Relaxed structures from a DFT study of these cases:
- Cu on Ga's site with added H near the interface of amorphous Al2O3 on amorphous InGaZnO4
- Cu on Ga's site near the interface of amorphous Al2O3 on amorphous InGaZnO4

They can include metastable forms and reference structures, such as a clean host or a free molecule. Learned potentials proposed many of the starting structures, and made any amorphous part.

A periodic cell (Al52CuGa19In20O158Zn20), relaxed in r2SCAN:
270
Lattice="11 0 0 0 11 0 0 0 25.6374" pbc="T T T"
O 7.58 9.484 0.216
O 0.282 9.918 0.236
Ga 8.298 3.755 0.314
In 2.571 3.949 0.492
O 5.709 7.185 0.649
Zn 6.938 0.25 0.681
Zn 3.553 0.541 0.68
Ga 5.692 5.3 1.081
O 8.967 5.333 1.09
In 3.582 7.518 1.075
O 1.393 7.721 1.123
In 9.415 9.093 1.054
O 5.848 3.225 1.175
In 10.949 6.145 1.165
O 3.837 5.391 1.302
O 3.075 2.202 1.637
O 9.081 2.668 1.609
Zn 10.985 2.89 1.64
O 3.345 9.808 1.587
O 0.4 0.967 1.74
Zn 1.468 9.642 1.844
O 0.928 4.471 2.17
O 5.811 0.282 2.339
O 9.639 7.54 2.527
O 8.799 10.592 2.474
Ga 5.805 2.112 2.577
O 6.393 5.555 2.866
Zn 8.442 5.811 2.953
Ga 10.371 0.301 3.099
O 4.305 7.7 3.086
Ga 2.839 2.022 3.436
Zn 8.852 2.877 3.515
O 0.402 9.725 3.497
In 4.276 9.883 3.485
O 1.051 6.721 3.679
O 7.171 2.067 3.816
O 4.594 2.676 3.886
Zn 4.998 4.688 3.988
Ga 1.34 4.88 3.959
Ga 10.727 7.976 3.966
O 2.889 0.351 4.145
In 7.385 10.916 4.148
O 9.341 4.555 4.263
Zn 2.869 7.123 4.254
In 6.024 7.32 4.314
O 1.629 3.015 4.354
O 10.109 1.466 4.497
O 3.208 5.197 4.548
O 6.028 9.386 4.458
O 7.923 6.907 5.014
O 2.958 8.828 5.122
Zn 1.593 10.175 5.052
Ga 5.689 2.418 5.517
O 6.179 4.213 5.53
O 8.768 10.081 5.514
Zn 0.092 2.98 5.642
O 10.645 8.124 5.759
O 6.55 0.88 5.937
O 0.841 4.931 5.879
In 8.256 4.999 5.97
O 5.066 6.825 6.159
In 2.772 4.05 6.361
In 9.78 0.559 6.525
O 4.112 2.336 6.578
In 8.667 8.25 6.613
Zn 0.289 6.555 6.742
O 0.839 10.745 6.753
In 3.854 8.29 6.939
O 9.678 2.658 7.011
Zn 2.717 0.952 7.084
O 1.452 2.535 7.147
O 4.116 10.404 7.3
Zn 5.626 5.417 7.449
O 9.407 6.309 7.388
O 1.733 7.706 7.63
In 6.329 10.835 7.681
O 7.403 4.483 7.815
O 7.025 8.824 7.823
O 3.955 4.527 8.004
Ga 0.826 9.317 7.962
O 8.397 0.439 8.152
In 8.05 2.584 8.505
O 6.038 1.921 8.625
Ga 4.369 2.764 8.565
O 10.104 9.071 8.62
In 0.22 3.057 8.778
Zn 8.562 5.53 9.032
O 4.167 8.329 9.043
O 3.299 1.207 9.1
Ga 3.848 10.239 9.194
O 5.885 6.092 9.372
O 1.96 9.786 9.419
O 10.899 1.1 9.458
O 9.423 3.814 9.638
Zn 2.284 7.53 9.596
In 6.258 8.137 9.658
O 5.635 10.439 9.827
O 1.676 3.8 10.021
In 9.31 10.945 10.006
Zn 1.605 0.591 10.065
Ga 9.983 7.916 10.128
O 8.318 7.079 10.211
O 4.536 3.455 10.408
Ga 4.608 5.352 10.446
O 0.452 6.912 10.359
Zn 6.058 1.342 10.534
O 8.024 1.536 10.584
O 3.054 6.259 10.75
Ga 2.889 2.964 11.21
O 9.745 9.385 11.298
In 1.242 5.313 11.58
O 2.192 1.337 11.7
In 9.176 2.861 11.707
O 6.082 8.492 11.865
Zn 7.614 6.335 11.956
O 3.582 9.282 12.025
O 5.213 1.274 12.241
O 10.952 3.653 12.241
O 5.378 6.051 12.178
Cu 4.452 7.664 12.222
O 8.088 4.558 12.369
Zn 5.144 10.381 12.388
O 2.809 4.137 12.596
O 10.108 1.038 12.733
Ga 0.935 1.227 13.025
Ga 9.821 8.983 13.099
O 8.368 7.746 13.242
Ga 2.281 9.054 13.347
O 0.536 8.264 13.416
Zn 4.262 4.931 13.463
O 3.176 7.235 13.462
O 0.556 5.596 13.621
Ga 5.912 2.103 13.685
O 7.769 2.208 13.736
Ga 6.761 8.418 13.79
O 1.552 10.714 13.894
O 5.864 3.905 14.033
Al 0.067 3.967 14.023
Al 7.763 4.081 14.037
O 6.304 10.173 14.05
O 0.966 2.469 14.335
Al 0.624 6.956 14.636
O 9.507 9.954 14.605
In 9.311 1.093 14.764
O 9.445 3.775 14.826
O 7.505 5.59 15.024
O 3.127 9.19 15.095
O 5.741 7.591 15.189
Al 3.655 7.48 15.328
O 5.322 1.451 15.355
O 4.13 5.69 15.375
O 10.218 7.237 15.644
Al 1.973 10.424 15.64
Al 6.199 10.933 15.65
O 1.976 6.76 15.71
O 3.078 3.393 15.825
Al 5.852 5.646 15.781
Al 1.413 2.505 16.074
O 0.675 4.254 16.08
Al 2.447 5.036 16.087
Al 8.648 6.498 16.07
Al 9.845 8.984 16.071
O 7.833 0.323 16.203
O 2.266 0.987 16.299
O 8.181 8.262 16.332
Al 4.6 2.751 16.41
O 0.493 9.661 16.364
O 10.545 1.864 16.483
Al 9.839 3.571 16.656
O 5.763 4.083 16.768
O 5.535 9.745 16.765
Al 6.51 8.207 16.913
O 8.09 2.799 17.238
O 8.941 5.133 17.19
O 6.672 6.381 17.337
O 3.971 7.657 17.29
Al 7.294 4.308 17.619
O 2.747 10.156 17.689
Al 7.906 1.143 17.767
Al 4.209 9.306 17.843
O 4.306 1.926 17.924
O 2.523 5.212 17.855
Al 2.644 1.048 18.142
O 1.553 2.575 18.055
Al 1.002 9.581 18.075
Al 2.747 6.872 18.34
O 10.331 3.51 18.496
O 10.192 9.092 18.537
O 6.49 0.521 18.636
Al 10.89 1.782 18.622
Al 1.158 4.299 18.639
O 1.384 7.944 18.556
O 6.738 8.492 18.695
O 0.881 0.202 18.822
O 9.328 0.803 18.751
O 0.125 5.746 18.886
Al 7.206 6.779 19.131
Al 9.465 5.043 19.206
O 7.473 4.739 19.325
O 8.946 6.835 19.31
Al 10.702 7.436 19.264
Al 5.126 1.506 19.469
O 4.558 9.341 19.629
Al 9.484 10.293 19.649
Al 6.387 9.96 19.785
O 3.344 0.885 19.886
O 3.465 6.736 19.951
O 1.879 4.242 20.344
O 5.954 6.384 20.336
O 0.45 1.916 20.437
O 5.997 2.798 20.449
O 7.998 10.16 20.503
Al 0.977 0.202 20.712
Al 4.851 7.758 20.743
Al 6.159 4.621 20.783
O 2.068 9.758 20.843
O 5.576 0.347 20.874
O 9.771 4.713 20.938
Al 3.761 10.467 20.946
O 0.11 7.479 20.994
Al 2.952 5.47 21.061
O 10.449 10.367 21.078
Al 1.296 2.996 21.475
O 6.207 8.77 21.455
O 4.383 4.569 21.63
Al 6.603 1.656 21.818
Al 0.058 5.785 21.808
Al 1.665 8.175 21.77
O 3.619 8.251 22.005
Al 7.593 9.612 22.135
O 8.27 2.34 22.249
O 1.828 6.282 22.155
O 7.192 4.856 22.297
Al 8.876 4.195 22.388
O 1.004 0.473 22.528
O 2.694 2.458 22.497
O 0.435 3.975 22.635
O 3.871 10.934 22.757
Al 4.146 3.369 22.915
Al 10.611 10.245 22.869
O 6.988 0.1 23.003
O 9.064 9.079 22.989
O 5.614 2.397 23.124
O 9.79 5.943 23.087
Al 2.472 0.856 23.306
O 0.77 8.861 23.272
O 5.029 6.438 23.59
Al 4.151 7.909 23.632
Al 6.582 5.757 23.708
Al 5.352 10.83 23.743
Al 9.282 7.464 23.764
Al 8.709 1.727 23.873
O 10.003 0.534 24.184
O 9.313 3.545 24.204
O 7.583 7.164 24.191
O 5.367 9.123 24.247
Al 0.1 3.94 24.331
O 4.061 3.478 24.682
O 2.834 8.051 24.761
O 2.15 0.538 24.966
Al 5.716 2.649 25.022
Al 1.05 8.399 25.011
O 6.693 4.604 25.094
O 5.197 0.813 25.227
O 7.505 1.952 25.18
O 0.995 5.157 25.209
O 10.269 7.669 25.228
Al 6.565 8.223 25.201
O 0.585 2.58 25.343
Al 0.445 0.748 25.506

A periodic cell (Al52CuGa19In20O158Zn20), relaxed in r2SCAN:
270
Lattice="11 0 0 0 11 0 0 0 25.6374" pbc="T T T"
O 7.579 9.489 0.215
O 0.281 9.925 0.241
Ga 8.288 3.748 0.314
In 2.555 3.949 0.491
Zn 6.958 0.267 0.669
Zn 3.55 0.543 0.661
O 5.682 7.203 0.655
Ga 5.687 5.308 1.045
O 8.946 5.334 1.079
In 3.541 7.494 1.093
O 1.367 7.721 1.141
In 9.412 9.086 1.063
O 5.86 3.22 1.172
In 10.93 6.141 1.16
O 3.837 5.365 1.329
O 3.081 2.208 1.617
O 9.073 2.654 1.604
O 3.347 9.809 1.558
O 0.403 0.971 1.746
Zn 10.98 2.896 1.658
Zn 1.472 9.647 1.852
O 0.911 4.49 2.184
O 5.847 0.293 2.332
O 9.674 7.531 2.538
O 8.798 10.594 2.459
Ga 5.801 2.113 2.578
O 6.364 5.543 2.825
Zn 8.435 5.81 2.944
Ga 10.377 0.274 3.095
O 4.216 7.68 3.093
Ga 2.819 2.013 3.409
Zn 8.866 2.825 3.511
O 0.422 9.717 3.521
In 4.264 9.86 3.457
O 1.097 6.707 3.788
O 7.143 2.093 3.872
O 4.571 2.646 3.886
Zn 4.893 4.667 3.861
Ga 1.294 4.845 4.002
Ga 10.77 7.965 3.984
O 2.895 0.335 4.08
In 7.369 10.906 4.138
O 9.371 4.528 4.195
In 6.004 7.296 4.208
O 1.56 2.954 4.306
Zn 2.916 7.088 4.428
O 6.034 9.351 4.372
O 10.07 1.411 4.502
O 3.157 5.107 4.6
O 7.883 6.827 4.937
Zn 1.636 10.245 5.07
O 2.983 8.882 5.187
O 6.103 4.261 5.417
O 8.755 9.994 5.435
Ga 5.73 2.411 5.492
Zn 0.164 2.807 5.688
O 10.606 8.046 5.785
O 6.479 0.806 5.948
O 0.807 4.815 5.937
In 8.286 4.918 5.892
O 4.893 6.86 5.97
In 2.766 4.004 6.442
In 9.786 0.401 6.508
In 8.602 8.165 6.528
O 4.219 2.371 6.672
Zn 0.219 6.453 6.743
O 0.808 10.649 6.759
Zn 5.593 5.337 7.031
In 3.862 8.33 6.992
O 9.826 2.442 7.092
O 1.545 2.428 7.179
Zn 2.804 0.92 7.412
O 9.295 6.223 7.351
O 7.459 4.077 7.577
O 1.729 7.564 7.62
O 6.918 8.73 7.658
O 4.06 10.372 7.702
In 6.256 10.745 7.722
Ga 0.828 9.192 7.908
O 8.4 0.252 8.139
O 4.011 4.597 8.057
In 8.109 2.369 8.508
Ga 4.546 2.74 8.579
O 10.126 8.959 8.618
O 6.081 1.688 8.74
In 0.238 2.938 8.822
O 6.179 5.945 8.78
Zn 8.316 5.369 8.911
O 4.186 8.02 9.067
O 3.281 1.513 9.337
O 1.932 9.643 9.374
O 10.993 0.994 9.535
In 6.378 7.918 9.523
O 9.361 3.715 9.632
Zn 2.266 7.349 9.579
Ga 3.867 9.797 9.699
O 1.688 3.922 9.911
Ga 4.753 5.338 9.892
O 5.766 10.085 9.947
In 9.385 10.829 9.969
O 8.389 7.005 10.146
Ga 10.05 7.822 10.118
Zn 1.691 0.37 10.197
O 4.721 3.533 10.332
O 0.545 6.848 10.415
Zn 6.144 1.026 10.61
O 8.081 1.374 10.621
O 3.294 6.197 10.846
Ga 2.979 2.897 10.914
O 5.81 6.489 11.157
O 9.769 9.295 11.291
In 1.307 5.224 11.588
O 3.339 9.793 11.604
O 2.063 1.471 11.662
In 9.105 2.848 11.695
Zn 7.723 6.369 11.932
Cu 4.402 7.145 12.065
O 10.84 3.773 12.198
O 5.259 1.151 12.284
O 2.846 4.002 12.421
O 8.064 4.577 12.394
O 5.536 8.406 12.649
Zn 4.983 10.277 12.625
O 10.095 1.134 12.807
Ga 0.923 1.365 13.039
Ga 9.806 8.984 13.107
Ga 2.309 9.221 13.109
O 8.309 7.795 13.235
O 3.142 7.493 13.32
O 0.558 8.334 13.336
Ga 5.971 2.032 13.684
O 0.76 5.583 13.684
O 7.807 2.273 13.826
Zn 3.957 4.369 13.815
O 1.528 10.806 13.841
O 5.807 3.853 13.937
Al 10.968 4.054 13.937
Ga 6.769 8.466 14.013
Al 7.7 4.133 14.056
O 6.438 10.277 14.176
O 0.947 2.647 14.338
Al 0.695 7.055 14.558
O 9.497 9.945 14.627
In 9.305 1.064 14.799
O 9.437 4.018 14.859
O 7.398 5.644 15.039
O 3.2 9.342 14.977
Al 3.652 7.613 15.235
O 4.097 5.786 15.265
O 5.35 1.503 15.402
O 5.714 7.656 15.373
O 10.242 7.272 15.538
Al 1.986 10.495 15.562
O 3.107 3.509 15.725
O 1.993 6.9 15.701
Al 6.243 0.003 15.759
Al 5.777 5.798 15.867
Al 8.698 6.493 15.962
Al 1.356 2.58 16.083
Al 2.414 5.165 16.096
Al 9.865 8.993 16.102
O 7.885 0.371 16.294
O 2.244 1.069 16.253
O 0.71 4.333 16.315
O 8.188 8.227 16.326
O 0.528 9.696 16.319
O 10.506 1.955 16.428
Al 4.604 2.814 16.411
Al 9.802 3.65 16.679
O 5.717 4.176 16.751
O 5.576 9.806 16.852
Al 6.534 8.242 17.001
O 8.048 2.906 17.244
O 8.919 5.227 17.199
O 3.945 7.739 17.29
O 6.608 6.405 17.449
Al 7.252 4.437 17.625
O 2.756 10.24 17.66
Al 7.917 1.257 17.816
O 4.281 2.008 17.921
O 2.582 5.294 17.852
Al 4.202 9.37 17.852
Al 1.015 9.643 18.032
Al 2.636 1.1 18.121
O 1.543 2.605 18.057
Al 2.755 6.955 18.352
O 10.3 3.554 18.51
Al 1.135 4.379 18.514
O 10.164 9.141 18.454
O 6.489 0.614 18.649
O 1.381 8.02 18.563
Al 10.898 1.85 18.689
O 0.871 0.24 18.818
O 9.338 0.884 18.782
O 0.107 5.814 18.828
O 6.79 8.546 18.752
Al 9.463 5.099 19.22
Al 7.218 6.825 19.198
Al 10.702 7.49 19.258
O 7.475 4.793 19.353
O 8.954 6.889 19.378
Al 5.112 1.573 19.468
O 4.564 9.391 19.635
Al 9.483 10.335 19.624
Al 6.388 10.025 19.8
O 3.344 0.931 19.868
O 3.465 6.801 19.961
O 1.849 4.306 20.292
O 5.953 6.436 20.389
O 0.456 1.939 20.46
O 5.988 2.849 20.451
O 8.004 10.237 20.509
Al 0.983 0.218 20.712
Al 6.153 4.664 20.797
Al 4.849 7.812 20.766
O 2.091 9.793 20.844
O 5.568 0.402 20.875
O 9.792 4.743 20.939
Al 3.768 10.527 20.942
Al 2.941 5.506 21.034
O 0.135 7.51 20.982
O 10.462 10.359 21.051
Al 1.305 3.064 21.444
O 6.206 8.836 21.464
O 4.366 4.602 21.621
Al 6.598 1.7 21.817
Al 0.069 5.821 21.812
Al 1.683 8.204 21.772
O 3.619 8.277 22.03
Al 7.602 9.661 22.134
O 8.27 2.368 22.237
O 1.837 6.308 22.157
O 7.197 4.882 22.302
Al 8.884 4.228 22.385
O 0.998 0.478 22.525
O 2.687 2.489 22.475
O 0.448 4.009 22.635
O 3.87 10.975 22.753
Al 4.135 3.404 22.911
Al 10.615 10.255 22.858
O 6.986 0.136 23.009
O 9.064 9.101 22.981
O 5.61 2.442 23.12
O 9.786 5.975 23.078
Al 2.461 0.889 23.297
O 0.769 8.873 23.273
O 5.023 6.448 23.606
Al 6.581 5.777 23.71
Al 4.137 7.915 23.654
Al 5.347 10.843 23.739
Al 9.27 7.488 23.762
Al 8.71 1.744 23.858
O 10 0.548 24.176
O 9.316 3.564 24.195
O 7.574 7.185 24.197
Al 0.101 3.947 24.329
O 5.351 9.14 24.254
O 4.048 3.493 24.68
O 2.815 8.037 24.776
O 2.142 0.56 24.956
Al 5.707 2.66 25.015
Al 1.036 8.405 25.017
O 6.681 4.615 25.088
O 5.199 0.83 25.219
O 7.506 1.972 25.166
O 0.991 5.166 25.211
O 10.258 7.679 25.227
Al 6.548 8.239 25.208
O 0.575 2.592 25.352
Al 0.439 0.755 25.507

A periodic cell (Al52CuGa19In20O158Zn20, charge +3, net moment 1 μB), relaxed in r2SCAN:
270
Lattice="11 0 0 0 11 0 0 0 25.6374" pbc="T T T"
Ga 8.262 3.714 0.111
O 7.598 9.472 0.211
O 0.278 9.901 0.239
In 2.595 3.943 0.531
O 5.721 7.187 0.641
Zn 6.833 0.144 0.719
Zn 3.522 0.523 0.678
Ga 5.702 5.301 1.071
In 3.605 7.522 1.067
O 1.424 7.721 1.127
In 9.427 9.073 1.062
O 5.826 3.198 1.17
O 9.038 5.162 1.153
In 0.05 6.123 1.22
O 3.857 5.385 1.333
Zn 0.047 2.851 1.621
O 9.094 2.947 1.633
O 3.356 9.806 1.6
O 0.28 0.946 1.72
O 3.032 2.166 1.655
Zn 1.486 9.633 1.825
O 0.967 4.403 2.195
O 5.783 0.246 2.362
O 9.67 7.464 2.489
O 8.796 10.549 2.509
Ga 5.827 2.074 2.561
O 6.434 5.527 2.828
Zn 8.468 5.781 3.007
Ga 10.38 0.229 3.145
O 4.354 7.68 3.056
Ga 2.877 1.959 3.458
O 0.416 9.665 3.474
In 4.296 9.845 3.497
Zn 8.906 2.792 3.599
O 1.086 6.632 3.624
O 7.207 2.001 3.792
O 4.63 2.614 3.888
Zn 4.989 4.655 3.903
Ga 10.774 7.893 3.927
Ga 1.319 4.797 3.996
O 2.921 0.309 4.215
O 9.466 4.494 4.206
Zn 2.925 7.034 4.203
In 6.113 7.307 4.22
In 7.445 10.865 4.212
O 1.669 2.928 4.409
O 10.12 1.4 4.533
O 3.21 5.106 4.535
O 6.059 9.366 4.485
O 8.008 6.825 4.929
Zn 1.605 10.072 5.022
O 2.98 8.751 5.067
O 6.218 4.171 5.405
Ga 5.791 2.357 5.477
O 8.841 10.016 5.558
Zn 0.186 2.812 5.712
O 10.729 8.027 5.711
O 0.861 4.825 5.907
In 8.414 4.927 5.912
O 6.735 0.897 6.024
O 5.072 6.729 5.966
In 2.813 3.939 6.32
O 4.207 2.244 6.57
In 8.777 8.158 6.606
In 9.864 0.409 6.657
Zn 0.347 6.476 6.736
In 3.956 8.202 6.835
O 0.964 10.674 6.765
Zn 2.792 0.814 7.007
O 9.828 2.492 7.102
Zn 5.741 5.234 7.056
O 1.587 2.482 7.264
O 4.236 10.285 7.259
O 9.436 6.188 7.353
O 1.858 7.584 7.549
O 7.507 4.174 7.611
O 7.049 8.667 7.708
In 6.463 10.694 7.688
Ga 0.949 9.185 7.905
O 4.066 4.409 7.965
O 8.513 0.287 8.317
O 10.216 8.853 8.39
In 8.073 2.396 8.504
Ga 4.448 2.503 8.512
O 6.082 1.689 8.723
In 0.23 3.06 8.804
Zn 8.373 5.41 8.92
O 6.1 5.886 8.912
O 4.213 8.143 8.962
O 3.379 1.007 9.073
Ga 3.96 10.07 9.14
O 2.054 9.662 9.424
O 10.989 1.115 9.531
Zn 2.371 7.448 9.52
In 6.337 7.913 9.532
O 9.368 3.77 9.63
Ga 4.643 5.118 9.665
O 5.737 10.179 9.807
Ga 10.043 7.808 9.94
Zn 1.698 0.515 9.96
O 1.552 3.989 10.125
O 8.412 6.943 10.113
O 0.599 6.899 10.239
In 9.409 0.048 10.296
O 4.474 3.353 10.287
O 3.416 6.076 10.625
Zn 6.048 0.97 10.66
O 7.955 1.547 10.694
Ga 2.84 3.112 11.142
O 9.658 9.184 11.103
O 5.909 6.943 11.378
In 8.961 3.104 11.621
O 2.191 1.426 11.664
In 1.366 5.559 11.672
Cu 4.197 7.176 11.873
Zn 7.789 6.612 12.017
O 5.113 1.389 12.317
O 3.831 9.595 12.291
O 10.175 0.307 12.418
O 10.849 3.135 12.399
O 8.189 4.802 12.496
O 2.516 7.291 12.562
O 2.708 4.145 12.651
Ga 0.653 1.345 12.787
Zn 3.562 0.503 12.883
O 4.722 8.596 12.88
Ga 9.75 9.413 12.963
O 8.064 8.232 13.114
Ga 2.156 9.004 13.241
O 0.197 5.546 13.445
O 0.355 8.435 13.454
Ga 6.14 1.881 13.729
O 7.969 2.217 13.662
O 1.862 10.887 13.732
Zn 4.134 4.285 13.839
O 5.957 3.771 13.934
Ga 6.506 8.793 13.874
Al 10.915 3.887 14.093
Al 7.733 4.186 14.088
O 6.369 10.549 14.211
O 0.388 2.062 14.479
Al 0.477 6.947 14.453
O 9.464 10.079 14.675
In 9.333 1.132 14.924
O 9.324 3.841 15.004
O 7.45 5.724 15.036
O 3.013 9.101 14.973
O 4.179 5.857 15.198
O 5.731 7.784 15.34
O 1.945 6.715 15.399
O 5.402 1.584 15.467
Al 3.616 7.545 15.504
O 3.237 3.501 15.574
O 10.194 7.246 15.602
Al 2.021 10.461 15.607
O 0.784 4.194 15.753
Al 5.843 5.893 15.825
Al 6.226 0.076 15.866
Al 2.399 5.05 15.954
Al 9.873 9.011 16.016
Al 1.162 2.436 16.113
Al 8.632 6.571 16.1
O 2.245 1.077 16.237
O 0.507 9.741 16.31
O 7.866 0.45 16.384
Al 4.644 2.881 16.433
O 8.236 8.329 16.423
O 10.42 1.951 16.719
Al 9.576 3.583 16.821
O 5.71 4.284 16.754
O 5.506 9.829 16.873
Al 6.578 8.348 17
O 8.873 5.23 17.259
O 3.851 7.711 17.32
O 7.94 2.927 17.419
O 6.649 6.502 17.419
O 2.742 10.232 17.587
Al 7.181 4.502 17.705
O 2.424 5.277 17.724
Al 7.871 1.258 17.94
O 4.26 2.078 17.934
Al 4.167 9.355 17.911
O 1.523 2.674 18
Al 0.971 9.671 18.042
Al 2.624 1.137 18.118
Al 2.662 6.889 18.384
O 10.312 3.622 18.541
O 1.365 8.036 18.531
O 10.196 9.191 18.547
O 6.42 0.598 18.692
Al 10.854 1.863 18.681
Al 1.138 4.37 18.673
O 0.898 0.293 18.797
O 6.747 8.597 18.776
O 9.292 0.916 18.903
O 0.129 5.838 18.902
Al 7.209 6.891 19.23
Al 9.454 5.152 19.272
Al 10.701 7.536 19.29
O 7.439 4.879 19.403
O 8.951 6.936 19.383
Al 5.07 1.599 19.481
O 4.526 9.401 19.673
Al 9.457 10.345 19.684
O 3.353 0.924 19.85
Al 6.356 10.047 19.862
O 3.441 6.758 19.951
O 1.903 4.286 20.333
O 0.471 1.973 20.443
O 5.958 2.901 20.425
O 5.933 6.49 20.41
O 7.979 10.229 20.554
Al 0.96 0.247 20.725
Al 6.135 4.717 20.825
Al 4.816 7.831 20.782
O 2.06 9.816 20.848
O 5.567 0.446 20.941
O 9.777 4.739 20.968
O 0.138 7.531 21.003
Al 3.73 10.535 20.972
Al 2.95 5.515 21.102
O 10.449 10.392 21.085
Al 1.31 3.049 21.489
O 6.162 8.88 21.505
O 4.377 4.615 21.671
Al 6.565 1.789 21.763
Al 0.064 5.831 21.839
Al 1.665 8.216 21.792
O 3.589 8.287 22.024
O 8.234 2.34 22.247
O 1.829 6.322 22.183
Al 7.61 9.623 22.167
O 7.187 4.871 22.314
Al 8.875 4.196 22.417
O 0.985 0.507 22.541
O 2.701 2.473 22.489
O 0.472 4.029 22.649
O 3.856 10.963 22.774
Al 4.134 3.394 22.937
Al 10.617 10.241 22.871
O 9.074 9.073 22.986
O 7.091 0.136 23.109
O 5.598 2.4 23.135
O 9.805 6.002 23.08
Al 2.451 0.885 23.327
O 0.774 8.878 23.29
O 5.04 6.485 23.588
Al 4.149 7.947 23.643
Al 6.582 5.787 23.71
Al 5.356 10.86 23.728
Al 8.466 1.392 23.764
Al 9.296 7.481 23.785
O 9.938 0.463 24.163
O 9.305 3.674 24.172
O 7.599 7.169 24.21
O 5.381 9.157 24.244
Al 0.087 3.941 24.335
O 4.049 3.468 24.701
O 2.841 8.072 24.771
O 2.117 0.544 24.978
Al 5.678 2.624 25.044
Al 1.054 8.392 25.019
O 6.675 4.63 25.097
O 5.191 0.804 25.235
O 7.509 1.954 25.182
O 1.018 5.119 25.249
Al 6.565 8.228 25.192
O 0.502 2.545 25.322
O 10.277 7.636 25.263
Al 0.388 0.726 25.478
